Relaxed crystal structures

Zr2Se3Br (P-3m1), relaxed in r2SCAN+rVV10:
{"group": "P-3m1", "cell": {"a": 7.471, "c": 6.317}, "sites": [["Zr", "1a", 0, 0, 0], ["Zr", "3e", 0.5, 0, 0], ["Se", "6i", 0.1676, 0.8324, 0.2523], ["Br", "2d", "1/3", "2/3", 0.7267]]}

Zr2NCl2 (P-3m1), relaxed in r2SCAN+rVV10:
{"group": "P-3m1", "cell": {"a": 3.419, "c": 8.826}, "sites": [["N", "1a", 0, 0, 0], ["Zr", "2d", "1/3", "2/3", 0.1272], ["Cl", "2d", "1/3", "2/3", 0.6722]]}

Zr2Te3I (P-3m1), relaxed in r2SCAN+rVV10:
{"group": "P-3m1", "cell": {"a": 7.92, "c": 6.868}, "sites": [["Zr", "1a", 0, 0, 0], ["Zr", "3e", 0.5, 0, 0], ["Te", "6i", 0.1673, 0.8327, 0.2592], ["I", "2d", "1/3", "2/3", 0.7286]]}

Zr2Te3I (Pm), relaxed in r2SCAN+rVV10:
{"group": "Pm", "cell": {"a": 6.894, "b": 3.958, "c": 6.88, "beta": 90.01}, "sites": [["Zr", "1a", 0.995, 0, 0], ["Zr", "1b", 0.5172, 0.5, 0.997], ["I", "1a", 0.3398, 0, 0.2687], ["Te", "1b", 0.8383, 0.5, 0.2654], ["Te", "1a", 0.6735, 0, 0.7372], ["Te", "1b", 0.1752, 0.5, 0.7499]]}

Zr2Te3I (P21/m), relaxed in r2SCAN+rVV10:
{"group": "P2_1/m", "cell": {"a": 13.814, "b": 3.972, "c": 6.899, "beta": 89.42}, "sites": [["Zr", "2e", 0.1541, 0.25, -0.0072], ["Zr", "2e", 0.3842, 0.75, -0.0039], ["I", "2e", 0.0413, 0.75, 0.2359], ["Te", "2e", 0.2978, 0.25, 0.2653], ["Te", "2e", 0.5393, 0.75, 0.2687], ["Te", "2e", 0.7847, 0.25, 0.272]]}

Zr2Se3I (P21/m), relaxed in r2SCAN+rVV10:
{"group": "P2_1/m", "cell": {"a": 13.331, "b": 3.83, "c": 6.463, "beta": 89.82}, "sites": [["Zr", "2e", 0.1623, 0.25, -0.0175], ["Zr", "2e", 0.3883, 0.75, -0.0075], ["I", "2e", 0.0448, 0.75, 0.2495], ["Se", "2e", 0.302, 0.25, 0.2479], ["Se", "2e", 0.5399, 0.75, 0.2581], ["Se", "2e", 0.7821, 0.25, 0.2635]]}

Zr2Te3Br (P21/m), relaxed in r2SCAN+rVV10:
{"group": "P2_1/m", "cell": {"a": 13.569, "b": 3.914, "c": 6.888, "beta": 90.46}, "sites": [["Zr", "2e", 0.1464, 0.25, -0.0105], ["Zr", "2e", 0.3816, 0.75, -0.0059], ["Br", "2e", 0.044, 0.75, 0.2088], ["Te", "2e", 0.294, 0.25, 0.2638], ["Te", "2e", 0.5406, 0.75, 0.2709], ["Te", "2e", 0.7922, 0.25, 0.2778]]}

Zr2Te3I (P63mc), relaxed in r2SCAN+rVV10:
{"group": "P6_3mc", "cell": {"a": 3.933, "c": 27.888}, "sites": [["Zr", "2a", 0, 0, 0], ["Zr", "2a", 0, 0, 0.2429], ["Te", "2b", "1/3", "2/3", 0.0642], ["Te", "2b", "1/3", "2/3", 0.4355], ["Te", "2b", "1/3", "2/3", 0.6792], ["I", "2b", "1/3", "2/3", 0.8141]]}

Zr2Te3I (P2/m), relaxed in r2SCAN+rVV10:
{"group": "P2/m", "cell": {"a": 13.822, "b": 3.951, "c": 6.876, "beta": 89.84}, "sites": [["Zr", "1a", 0, 0, 0], ["Zr", "1d", 0.5, 0, 0], ["Zr", "2n", 0.2622, 0.5, 0.0041], ["I", "2n", 0.914, 0.5, 0.2662], ["Te", "2m", 0.1661, 0, 0.2506], ["Te", "2n", 0.4183, 0.5, 0.2665], ["Te", "2m", 0.6647, 0, 0.2637]]}
